Relaxed structures from a DFT study of interstitial H in amorphous In-Ga-Zn oxide (In:Ga:Zn = 2:2:1)

They can include metastable forms and reference structures, such as a clean host or a free molecule. Learned potentials proposed many of the starting structures, and made any amorphous part.

A periodic cell (Ga28In28O98Zn14), relaxed in r2SCAN:
168
Lattice="12.855 0 0 0 12.855 0 0 0 12.855" pbc="T T T"
O 5.392 3.727 0.221
Ga 12.455 6.447 0.155
O 1.121 7.422 0.328
O 10.882 7.478 0.345
Zn 7.784 9.649 0.305
Ga 0.453 3.246 0.485
O 9.693 4.518 0.493
O 8.306 2.249 0.682
In 7.518 4.403 0.694
O 8.057 11.602 0.845
O 3.296 9.111 1.038
O 5.77 9.987 1.052
O 1.03 10.354 1.138
O 11.505 2.636 1.165
O 3.723 0.735 1.266
O 12.791 5.051 1.45
O 10.85 10.687 1.406
O 12.692 0.031 1.472
Ga 1.796 0.554 1.477
In 5.981 11.969 1.471
In 5.253 2.165 1.63
O 3.314 5.399 1.733
Ga 1.469 8.637 1.728
O 1.526 2.45 1.841
Zn 10.924 4.663 2.02
O 8.449 8.924 1.985
O 7.539 6.059 2.079
In 10.567 8.462 2.199
Ga 12.572 11.05 2.179
Ga 11.526 1.161 2.367
Ga 4.418 9.613 2.477
O 9.817 0.498 2.629
O 6.56 0.768 2.638
O 6.878 3.476 2.628
Zn 1.487 5.652 2.573
Ga 7.177 7.784 2.68
In 9.169 11.312 2.697
In 8.36 1.965 2.906
Zn 4.349 6.427 2.9
O 5.369 8.059 2.902
O 12.542 9.044 2.857
O 10.516 6.5 3.128
O 1.922 7.483 3.172
O 4.853 11.395 3.204
O 2.039 12.843 3.224
O 9.717 3.633 3.314
O 4.301 2.625 3.444
Ga 2.512 2.952 3.368
In 8.645 5.46 3.814
O 2.988 9.877 3.824
O 10.027 9.777 3.9
O 12.272 11.691 3.895
O 12.024 1.791 4.019
O 2.304 4.662 4.143
O 7.748 11.564 4.234
Ga 3.192 11.743 4.185
In 5.941 3.658 4.484
O 12.552 4.992 4.463
O 5.167 5.719 4.548
O 7.779 7.432 4.481
In 6.176 0.067 4.575
Ga 2.083 8.527 4.705
In 0.567 0.39 4.784
Ga 11.408 6.382 4.812
In 11.919 9.908 4.855
O 1.753 2.308 5.002
In 11.024 3.347 5.01
O 7.431 1.772 5.052
Zn 9.199 8.528 5.175
O 4.309 0.036 5.466
Ga 1.025 4.157 5.534
O 7.471 4.791 5.48
O 10.091 5.313 5.546
O 11.17 7.987 5.635
O 1.963 11.868 5.617
O 3.322 7.644 5.752
In 3.631 5.467 5.891
O 0.797 9.143 5.911
Zn 3.431 1.774 5.969
Ga 8.246 11.461 6
O 4.781 3.201 6.164
In 6.572 6.697 6.196
O 9.532 12.778 6.341
O 9.645 2.975 6.518
O 8.55 9.759 6.513
Ga 8.56 1.531 6.555
O 12.472 3.445 6.639
O 6.725 12.228 6.794
O 12.804 0.151 6.864
Ga 8.844 4.729 6.917
O 1.985 4.929 6.918
O 11.312 10.383 6.899
Zn 4.829 11.736 7.041
O 5.776 8.441 7.22
Ga 3.92 8.559 7.235
O 8.364 6.644 7.334
Ga 12.251 8.429 7.368
In 1.363 11.091 7.362
O 5.053 5.529 7.533
O 12.71 6.639 7.559
O 3.498 10.351 7.588
O 2.45 1.878 7.666
Ga 5.653 3.755 7.722
In 11.043 12.424 7.808
In 0.432 1.999 7.897
Ga 9.729 9.72 7.904
Zn 11.926 4.907 8.008
O 7.448 4.022 8.071
Zn 1.621 6.431 8.223
O 8.409 1.416 8.396
O 10.63 8.221 8.432
O 0.434 9.655 8.536
O 10.03 4.983 8.561
O 3.169 7.571 8.552
Ga 9.509 6.792 8.771
O 5.317 2.357 8.882
O 4.872 12.388 8.922
Ga 6.429 8.591 8.999
O 9.893 11.208 9.041
In 6.767 0.428 9.107
In 3.528 1.138 9.171
O 8.123 9.256 9.176
O 12.098 0.922 9.313
O 0.061 3.723 9.344
O 2.035 12.275 9.386
O 6.405 6.874 9.611
In 8.428 3.254 9.708
In 4.403 6.346 9.667
In 3.612 10.757 9.83
O 5.132 9.366 10.079
O 1.725 6.151 10.165
Ga 8.609 10.637 10.267
Zn 11.698 2.505 10.408
Ga 0.243 9.796 10.37
O 4.231 4.553 10.642
O 7.501 11.984 10.65
Ga 0.765 4.736 10.749
O 9.455 6.914 10.682
O 7.207 1.875 10.762
In 0.685 0.241 10.939
O 10.057 3.198 11.023
O 12.204 8.368 10.964
O 2.024 9.614 10.955
O 3.83 1.586 11.137
In 5.475 2.981 11.069
O 12.394 11.359 11.123
Zn 7.408 6.65 11.238
O 7.598 4.712 11.399
Zn 2.002 7.659 11.397
Ga 10.508 8.255 11.517
Zn 10.066 5.199 11.55
O 12.051 5.355 11.587
O 3.93 7.113 11.719
O 9.582 9.921 11.716
O 0.125 2.079 11.818
O 4.104 11.252 11.863
O 10.031 0.641 12.179
O 6.944 8.202 12.227
In 4.958 8.918 12.236
Ga 3.953 0.21 12.344
In 7.899 0.487 12.281
O 1.685 4.225 12.281
In 10.822 11.628 12.44
O 1.971 12.708 12.549
In 3.603 5.123 12.593
Zn 2.371 10.653 12.693
O 5.854 0.584 12.825
Ga 10.019 2.561 12.845

A periodic cell (Ga28HIn28O98Zn14, charge +1), relaxed in r2SCAN:
169
Lattice="12.855 0 0 0 12.855 0 0 0 12.855" pbc="T T T"
O 5.407 3.748 0.235
Ga 12.488 6.457 0.161
O 1.119 7.482 0.273
O 10.933 7.518 0.265
Zn 7.802 9.638 0.293
Ga 0.486 3.297 0.532
O 9.652 4.543 0.467
O 8.282 2.266 0.672
In 7.49 4.402 0.681
O 8.089 11.6 0.815
O 3.325 9.127 1.03
O 5.808 9.984 1.078
O 11.479 2.667 1.185
O 1.105 10.398 1.21
O 3.767 0.728 1.32
O 12.802 5.062 1.442
O 10.857 10.674 1.42
In 5.944 11.977 1.415
O 12.702 0.058 1.5
Ga 1.827 0.569 1.553
In 5.251 2.19 1.644
O 3.34 5.335 1.737
Ga 1.477 8.637 1.722
O 1.538 2.467 1.877
Zn 10.898 4.627 1.985
O 7.489 6.052 2.042
O 8.457 8.926 1.996
In 10.571 8.451 2.149
Ga 12.576 11.08 2.148
Ga 11.5 1.17 2.352
Ga 4.414 9.628 2.499
O 9.8 0.476 2.615
O 6.559 0.742 2.614
O 6.856 3.467 2.648
Zn 1.526 5.622 2.551
Ga 7.149 7.781 2.633
In 9.15 11.29 2.717
O 12.568 8.935 2.78
In 8.332 1.941 2.892
Zn 4.282 6.464 2.911
O 5.352 8.065 2.901
O 10.447 6.419 2.981
O 2.064 7.442 3.102
O 4.818 11.413 3.202
O 2.04 0.028 3.309
O 9.68 3.588 3.287
Ga 2.497 2.942 3.424
O 4.281 2.57 3.488
In 8.566 5.404 3.759
O 10.084 9.784 3.881
O 2.976 9.858 3.86
O 12.292 11.618 3.894
O 12.005 1.755 4.014
O 2.29 4.667 4.171
O 7.712 11.523 4.275
Ga 3.136 11.709 4.253
O 12.526 4.898 4.393
O 7.742 7.412 4.447
In 6.115 0.011 4.515
In 5.879 3.639 4.491
O 5.128 5.715 4.549
Ga 11.334 6.254 4.623
Ga 2.129 8.425 4.688
In 0.484 0.355 4.825
In 12.028 9.802 4.798
In 10.997 3.293 4.98
O 7.351 1.716 5.071
O 1.721 2.308 5.059
Zn 9.138 8.56 5.066
O 7.415 4.76 5.436
O 11.028 7.836 5.422
Ga 0.996 4.163 5.543
O 10.04 5.246 5.482
O 4.296 12.809 5.523
O 1.819 11.763 5.646
O 3.408 7.658 5.775
O 0.691 8.687 5.774
In 3.615 5.469 5.918
Zn 3.424 1.736 5.957
Ga 8.265 11.459 6.027
In 6.512 6.721 6.149
O 4.7 3.202 6.185
O 9.568 12.768 6.273
Ga 8.527 1.492 6.517
O 9.629 2.919 6.478
O 8.646 9.764 6.494
O 12.429 3.463 6.643
Ga 8.777 4.66 6.837
O 12.629 0.271 6.937
O 11.516 9.942 6.942
O 6.817 12.261 6.943
O 1.998 4.851 6.959
Ga 12.031 8.056 7.021
Zn 4.919 11.758 7.137
O 5.764 8.48 7.247
O 8.246 6.498 7.341
Ga 3.896 8.651 7.262
O 5.068 5.537 7.539
O 12.696 6.463 7.535
O 2.378 1.38 7.63
In 1.573 11.88 7.637
Ga 5.636 3.764 7.703
O 3.534 10.454 7.693
In 0.436 2.089 7.919
Ga 9.835 9.642 7.873
O 7.462 3.764 7.95
Zn 11.819 4.835 8.037
H 12.472 10.273 7.971
In 10.75 0.022 8.053
Zn 1.62 6.42 8.206
O 10.549 8.005 8.308
O 8.739 1.259 8.424
O 3.144 7.61 8.544
O 9.927 4.876 8.584
O 0.392 10.467 8.627
Ga 9.363 6.7 8.781
O 5.313 2.407 8.892
Ga 6.444 8.608 9.011
O 10.007 11.154 8.979
O 4.926 12.459 9.002
In 6.883 0.41 9.079
O 8.166 9.232 9.148
In 3.601 1.237 9.272
O 12.105 1.033 9.407
O 0.117 3.752 9.351
O 6.415 6.888 9.623
In 8.519 3.27 9.662
In 4.396 6.38 9.656
O 2.142 12.445 9.657
In 3.703 10.805 9.91
O 1.74 6.194 10.144
O 5.194 9.383 10.155
Ga 8.677 10.621 10.206
Ga 0.235 9.995 10.421
Zn 11.745 2.623 10.481
O 4.244 4.584 10.627
O 7.604 11.984 10.617
O 7.268 1.868 10.668
O 9.431 6.888 10.685
O 12.168 8.497 10.721
Ga 0.813 4.784 10.76
O 2.015 9.693 10.947
O 10.077 3.25 11.048
In 0.654 0.32 11.1
In 5.597 3.088 11.058
O 3.876 1.731 11.223
O 7.48 4.639 11.334
Zn 7.378 6.61 11.266
Zn 2.006 7.727 11.349
O 12.375 11.457 11.311
Ga 10.543 8.261 11.435
Zn 10.116 5.24 11.572
O 12.083 5.404 11.56
O 3.915 7.128 11.712
O 9.578 9.904 11.694
O 0.139 2.171 11.885
O 4.135 11.325 11.929
O 10.024 0.689 12.166
In 7.894 0.507 12.257
O 1.704 4.277 12.298
O 6.947 8.11 12.338
In 4.981 8.867 12.3
Ga 3.951 0.297 12.361
In 10.697 11.646 12.493
In 3.631 5.132 12.588
O 1.997 12.768 12.628
Zn 2.415 10.696 12.731
O 5.873 0.625 12.807
Ga 9.999 2.58 12.851

A periodic cell (Ga28HIn28O98Zn14, charge +1), relaxed in HSE06:
169
Lattice="12.855 0 0 0 12.855 0 0 0 12.855" pbc="T T T"
Ga 9.99 2.567 0
O 5.413 3.729 0.24
Ga 12.479 6.454 0.16
O 1.102 7.487 0.267
O 10.935 7.525 0.262
Zn 7.777 9.629 0.326
Ga 0.483 3.295 0.528
O 9.643 4.526 0.465
O 8.279 2.256 0.681
In 7.489 4.38 0.686
O 8.079 11.595 0.852
O 3.322 9.135 1.02
O 5.787 9.998 1.047
O 11.475 2.657 1.181
O 1.102 10.402 1.216
O 3.757 0.754 1.312
O 12.797 5.061 1.436
O 10.853 10.7 1.418
In 5.964 11.973 1.437
O 12.709 0.062 1.534
Ga 1.825 0.575 1.56
In 5.253 2.181 1.648
O 3.343 5.365 1.715
Ga 1.472 8.644 1.706
O 1.53 2.473 1.878
Zn 10.888 4.62 1.982
O 8.457 8.879 1.995
O 7.484 6.017 2.062
In 10.561 8.447 2.143
Ga 12.572 11.076 2.155
Ga 11.503 1.178 2.364
Zn 1.535 5.64 2.535
Ga 4.416 9.631 2.484
O 9.802 0.491 2.638
O 6.554 0.747 2.627
Ga 7.154 7.748 2.645
O 6.857 3.452 2.659
In 9.167 11.317 2.724
O 12.54 8.948 2.761
In 8.329 1.941 2.908
Zn 4.296 6.466 2.903
O 5.361 8.068 2.871
O 10.436 6.414 2.979
O 2.041 7.468 3.095
O 4.832 11.407 3.191
O 2.053 0.028 3.312
O 9.682 3.581 3.3
Ga 2.493 2.952 3.418
O 4.277 2.609 3.463
In 8.565 5.386 3.772
O 10.074 9.788 3.863
O 2.995 9.87 3.865
O 12.319 11.597 3.91
O 12.005 1.744 4.032
O 2.274 4.674 4.154
O 7.732 11.535 4.285
Ga 3.157 11.718 4.25
O 12.504 4.886 4.412
In 6.143 0.017 4.523
In 5.86 3.664 4.477
O 7.734 7.396 4.459
O 5.115 5.72 4.553
Ga 11.314 6.241 4.617
Ga 2.128 8.446 4.679
In 0.496 0.347 4.82
In 12.009 9.785 4.785
In 11.002 3.288 4.987
O 7.389 1.69 5.073
O 1.732 2.314 5.051
Zn 9.125 8.569 5.054
O 7.404 4.752 5.437
O 11.021 7.827 5.408
Ga 1 4.159 5.533
O 10.024 5.239 5.479
O 4.329 12.808 5.511
O 0.677 8.69 5.744
O 1.862 11.81 5.665
O 3.391 7.676 5.779
In 3.612 5.504 5.919
Zn 3.424 1.734 5.962
Ga 8.273 11.466 6.038
O 4.733 3.176 6.173
In 6.524 6.706 6.169
O 9.583 12.761 6.304
Ga 8.545 1.486 6.527
O 9.637 2.917 6.477
O 8.66 9.771 6.489
O 12.445 3.453 6.644
Ga 8.774 4.646 6.843
O 12.645 0.27 6.939
O 2.003 4.867 6.932
O 11.521 9.924 6.936
Ga 12.022 8.049 7.003
O 6.832 12.251 6.96
Zn 4.926 11.76 7.135
O 5.767 8.466 7.252
Ga 3.904 8.647 7.27
O 8.241 6.473 7.357
O 5.075 5.53 7.516
O 12.692 6.471 7.538
O 2.382 1.416 7.649
In 1.567 11.893 7.641
Ga 5.644 3.761 7.689
O 3.548 10.447 7.708
In 0.438 2.088 7.92
Ga 9.84 9.637 7.868
O 7.466 3.761 7.964
Zn 11.827 4.829 8.03
H 12.479 10.271 7.961
In 10.775 0.005 8.053
Zn 1.616 6.411 8.208
O 10.536 7.998 8.29
O 8.721 1.262 8.428
O 3.162 7.581 8.534
O 9.936 4.868 8.585
O 0.38 10.491 8.618
Ga 9.378 6.682 8.776
O 5.293 2.447 8.909
Ga 6.438 8.615 9.018
O 10.013 11.151 8.969
O 4.935 12.477 8.995
In 6.895 0.394 9.089
O 8.152 9.252 9.143
In 3.615 1.244 9.27
O 12.105 1.034 9.393
O 0.118 3.748 9.355
O 6.397 6.9 9.629
O 2.143 12.459 9.644
In 8.5 3.251 9.673
In 4.397 6.382 9.669
In 3.705 10.817 9.907
O 1.726 6.194 10.146
O 5.184 9.392 10.156
Ga 8.688 10.623 10.201
Ga 0.23 10.01 10.41
Zn 11.744 2.617 10.478
O 7.627 11.99 10.619
O 7.247 1.86 10.674
O 4.259 4.602 10.651
O 9.436 6.886 10.679
O 12.148 8.525 10.707
Ga 0.804 4.786 10.762
O 2.004 9.702 10.93
O 10.063 3.224 11.046
In 0.67 0.326 11.102
In 5.584 3.085 11.064
O 3.886 1.718 11.217
Zn 7.381 6.612 11.257
Zn 2 7.734 11.345
O 12.381 11.477 11.304
O 7.486 4.637 11.35
Ga 10.539 8.261 11.434
Zn 10.108 5.221 11.568
O 12.077 5.402 11.562
O 3.905 7.132 11.711
O 9.587 9.913 11.684
O 0.138 2.164 11.882
O 4.113 11.343 11.906
O 10.003 0.665 12.192
In 7.885 0.502 12.267
O 1.699 4.275 12.294
O 6.935 8.112 12.33
In 4.979 8.859 12.29
Ga 3.95 0.298 12.369
In 10.707 11.637 12.481
In 3.622 5.134 12.584
O 1.99 12.775 12.636
Zn 2.407 10.699 12.722
O 5.875 0.599 12.827

A periodic cell (Ga28In28O98Zn14), relaxed in HSE06:
168
Lattice="12.855 0 0 0 12.855 0 0 0 12.855" pbc="T T T"
O 5.415 3.715 0.225
Ga 12.445 6.44 0.157
O 1.104 7.425 0.316
O 10.889 7.493 0.338
Zn 7.76 9.645 0.332
Ga 0.455 3.245 0.482
O 9.701 4.498 0.51
O 8.311 2.243 0.695
In 7.532 4.386 0.704
O 8.057 11.601 0.871
O 3.295 9.114 1.028
O 5.756 10.004 1.031
O 11.511 2.629 1.164
O 1.031 10.353 1.154
O 3.718 0.778 1.261
O 12.793 5.054 1.448
O 10.849 10.715 1.396
O 12.703 0.04 1.506
Ga 1.797 0.567 1.487
In 6.005 11.968 1.496
In 5.26 2.166 1.641
O 3.331 5.429 1.711
Ga 1.472 8.638 1.706
O 1.522 2.46 1.844
Zn 10.928 4.647 2.034
O 8.453 8.873 1.973
O 7.533 6.024 2.103
In 10.557 8.451 2.193
Ga 12.565 11.05 2.179
Ga 11.533 1.172 2.379
Ga 4.428 9.61 2.458
O 9.825 0.516 2.645
O 6.885 3.465 2.646
Zn 1.508 5.667 2.556
O 6.555 0.776 2.653
Ga 7.189 7.754 2.691
In 9.195 11.34 2.695
O 12.504 9.05 2.842
In 8.36 1.964 2.923
Zn 4.404 6.401 2.889
O 5.385 8.054 2.873
O 10.501 6.494 3.134
O 1.88 7.508 3.164
O 4.864 11.388 3.188
O 2.054 12.852 3.227
O 9.722 3.622 3.337
O 4.302 2.665 3.429
Ga 2.512 2.957 3.368
In 8.643 5.437 3.831
O 3.017 9.882 3.821
O 10.014 9.779 3.879
O 12.295 11.669 3.907
O 12.024 1.78 4.04
O 2.288 4.666 4.128
O 7.776 11.582 4.216
Ga 3.215 11.753 4.168
In 5.939 3.657 4.49
O 12.527 4.966 4.485
O 7.775 7.409 4.494
In 6.201 0.073 4.59
O 5.161 5.705 4.56
Ga 2.1 8.54 4.684
In 0.576 0.38 4.775
Ga 11.39 6.362 4.809
In 11.903 9.883 4.83
O 1.762 2.31 4.996
In 11.023 3.333 5.031
O 7.46 1.759 5.055
Zn 9.19 8.533 5.157
O 4.327 0.038 5.441
Ga 1.026 4.144 5.525
O 7.465 4.782 5.492
O 10.078 5.301 5.553
O 11.178 7.975 5.619
O 1.999 11.894 5.611
O 3.314 7.653 5.751
In 3.627 5.49 5.892
O 0.808 9.169 5.882
Zn 3.433 1.768 5.974
Ga 8.251 11.461 5.985
O 4.819 3.165 6.17
In 6.583 6.677 6.223
O 9.53 12.767 6.383
O 9.645 2.965 6.53
O 8.554 9.763 6.496
Ga 8.563 1.521 6.572
O 12.488 3.421 6.644
O 6.717 12.212 6.739
O 12.813 0.124 6.848
Ga 8.844 4.715 6.934
O 1.986 4.939 6.892
O 11.311 10.348 6.88
Zn 4.827 11.74 7.027
O 5.776 8.426 7.222
Ga 3.927 8.55 7.239
In 1.359 10.981 7.252
O 8.358 6.624 7.354
Ga 12.211 8.425 7.367
O 5.058 5.517 7.517
O 12.702 6.65 7.567
O 3.489 10.34 7.586
O 2.45 1.877 7.675
Ga 5.659 3.748 7.726
In 11.076 12.389 7.793
In 0.437 1.966 7.886
Ga 9.705 9.718 7.9
Zn 11.938 4.892 8.005
O 7.447 4.032 8.104
Zn 1.614 6.419 8.224
O 8.345 1.435 8.401
O 10.602 8.221 8.418
O 3.182 7.539 8.535
O 0.42 9.665 8.518
O 10.043 4.983 8.557
Ga 9.52 6.774 8.771
O 5.295 2.376 8.91
O 4.879 12.401 8.902
Ga 6.414 8.612 9.003
O 9.916 11.199 9.029
In 6.742 0.454 9.149
In 3.52 1.132 9.175
O 8.095 9.306 9.161
O 12.111 0.912 9.294
O 0.067 3.718 9.347
O 2.066 12.32 9.452
O 6.389 6.899 9.616
In 8.401 3.254 9.741
In 4.407 6.357 9.679
In 3.596 10.784 9.829
O 5.102 9.385 10.063
O 1.71 6.148 10.166
Ga 8.623 10.661 10.257
Zn 11.702 2.495 10.394
Ga 0.237 9.824 10.353
O 7.529 12.015 10.65
O 4.258 4.58 10.671
O 9.462 6.931 10.674
O 7.179 1.895 10.794
Ga 0.746 4.741 10.751
O 12.194 8.402 10.94
O 2.01 9.629 10.938
In 0.704 0.25 10.954
O 10.05 3.168 11.02
O 3.826 1.564 11.141
In 5.426 2.958 11.089
O 12.401 11.381 11.128
Zn 7.419 6.681 11.229
O 7.677 4.756 11.431
Zn 1.985 7.67 11.383
Ga 10.512 8.265 11.511
Zn 10.034 5.187 11.559
O 12.035 5.358 11.588
O 3.917 7.131 11.711
O 9.59 9.936 11.698
O 0.128 2.077 11.815
O 4.091 11.255 11.855
O 10.015 0.625 12.204
O 6.922 8.234 12.202
In 4.947 8.937 12.219
In 7.893 0.491 12.3
O 1.679 4.233 12.277
Ga 3.949 0.203 12.362
In 10.819 11.623 12.425
In 3.59 5.146 12.585
O 1.968 12.707 12.576
Zn 2.355 10.657 12.686
O 5.855 0.556 12.844
Ga 10.021 2.553 12.851

A periodic cell (Ga28HIn28O98Zn14, charge -1), relaxed in r2SCAN:
169
Lattice="12.855 0 0 0 12.855 0 0 0 12.855" pbc="T T T"
O 5.887 0.555 0.02
Ga 10.047 2.552 -0.001
O 5.387 3.739 0.242
Ga 12.449 6.468 0.175
O 1.121 7.43 0.334
O 10.882 7.502 0.345
Zn 7.806 9.648 0.296
Ga 0.41 3.263 0.5
O 9.694 4.537 0.496
O 8.324 2.256 0.694
In 7.525 4.4 0.701
O 8.072 11.593 0.86
O 3.304 9.111 1.02
O 5.788 9.974 1.051
O 1.048 10.378 1.134
O 3.726 0.74 1.274
O 11.459 2.665 1.265
O 10.872 10.699 1.385
O 12.685 0.045 1.465
Ga 1.798 0.566 1.463
O 12.782 5.06 1.454
In 6.02 11.947 1.508
In 5.264 2.155 1.63
O 3.301 5.383 1.734
Ga 1.49 8.657 1.721
O 1.52 2.464 1.829
Zn 10.912 4.645 2.043
O 8.463 8.912 1.979
O 7.554 6.055 2.089
In 10.584 8.466 2.206
Ga 12.585 11.062 2.18
Ga 11.528 1.153 2.405
Ga 4.424 9.598 2.46
O 6.883 3.472 2.624
Zn 1.475 5.658 2.579
O 9.817 0.495 2.651
O 6.567 0.768 2.661
Ga 7.184 7.782 2.675
In 9.198 11.312 2.692
O 12.562 9.06 2.849
In 8.367 1.967 2.915
Zn 4.338 6.42 2.9
O 5.373 8.043 2.888
O 10.536 6.499 3.142
O 1.93 7.478 3.154
O 4.857 11.367 3.199
O 2.027 12.826 3.205
Ga 2.517 2.986 3.338
O 4.303 2.64 3.439
O 9.707 3.636 3.358
In 8.662 5.473 3.829
O 2.98 9.852 3.786
O 10.047 9.776 3.895
O 12.257 11.709 3.888
O 12.015 1.769 4.064
O 2.311 4.683 4.149
O 7.762 11.55 4.217
Ga 3.182 11.719 4.161
In 5.959 3.665 4.477
O 12.559 4.976 4.485
O 5.177 5.719 4.539
O 7.789 7.441 4.481
In 6.185 0.054 4.588
Ga 2.084 8.513 4.695
In 0.589 0.384 4.81
Ga 11.426 6.378 4.834
O 1.757 2.318 4.949
In 11.942 9.922 4.862
In 11.032 3.335 5.048
O 7.424 1.785 5.055
Zn 9.214 8.534 5.179
O 4.292 0.017 5.419
Ga 1.039 4.123 5.544
O 7.482 4.803 5.487
O 10.108 5.312 5.571
O 11.165 7.991 5.633
O 1.931 11.773 5.568
O 3.341 7.634 5.729
Zn 3.472 1.777 5.887
In 3.638 5.461 5.885
O 0.783 9.079 5.887
Ga 8.249 11.457 5.99
O 4.801 3.216 6.15
In 6.579 6.698 6.196
O 9.516 12.791 6.339
O 9.635 2.976 6.545
O 8.561 9.762 6.518
Ga 8.537 1.537 6.562
O 12.501 3.408 6.663
O 6.706 12.223 6.734
O -0.001 0.141 6.893
Ga 8.848 4.74 6.932
O 2.007 4.899 6.929
O 11.312 10.412 6.884
Zn 4.812 11.765 7.033
O 5.793 8.432 7.214
Ga 3.935 8.554 7.213
O 8.372 6.659 7.338
Ga 12.285 8.425 7.355
In 1.402 11.164 7.413
O 2.493 1.732 7.528
O 5.059 5.54 7.526
O 12.719 6.625 7.534
O 3.541 10.337 7.545
Ga 5.652 3.766 7.723
In 11.042 12.469 7.797
Ga 9.764 9.738 7.895
In 0.508 1.995 7.978
Zn 11.923 4.901 7.992
O 7.446 4.046 8.083
Zn 1.626 6.416 8.218
O 8.343 1.42 8.393
O 10.652 8.229 8.423
O 3.173 7.565 8.528
O 0.45 9.645 8.506
O 10.029 4.998 8.568
Ga 9.521 6.811 8.772
O 5.294 2.399 8.898
O 4.838 12.437 8.906
Ga 6.448 8.593 8.991
O 9.906 11.219 9.035
In 6.704 0.473 9.16
O 11.95 0.98 9.246
In 3.448 1.192 9.21
O 8.137 9.262 9.181
O 2.042 12.107 9.311
O 0.021 3.775 9.354
O 6.408 6.877 9.608
In 8.428 3.251 9.704
In 4.401 6.366 9.674
In 3.631 10.752 9.805
H 1.606 1.751 9.895
O 5.143 9.364 10.067
O 1.719 6.166 10.167
Ga 0.273 9.866 10.334
Ga 8.621 10.662 10.257
Zn 11.658 2.537 10.374
O 4.211 4.57 10.644
O 9.463 6.932 10.688
O 7.496 11.993 10.654
O 7.219 1.885 10.788
Ga 0.75 4.755 10.756
In 0.738 0.388 10.881
O 10.027 3.231 11.038
O 12.208 8.47 10.982
O 2.033 9.607 10.956
In 5.513 3.043 11.073
O 12.466 11.461 11.08
O 3.986 1.56 11.154
Zn 7.404 6.651 11.24
O 7.532 4.709 11.403
Zn 1.989 7.675 11.396
Ga 10.515 8.29 11.515
Zn 10.079 5.219 11.56
O 12.05 5.41 11.587
O 3.927 7.122 11.722
O 9.597 9.96 11.714
O 12.785 2.119 11.913
O 4.109 11.243 11.86
O 10.034 0.646 12.2
O 6.947 8.211 12.218
In 4.956 8.935 12.23
In 7.915 0.481 12.298
O 1.669 4.208 12.274
Ga 3.994 0.201 12.36
In 10.909 11.661 12.42
O 1.981 12.756 12.521
In 3.583 5.124 12.592
Zn 2.349 10.691 12.656
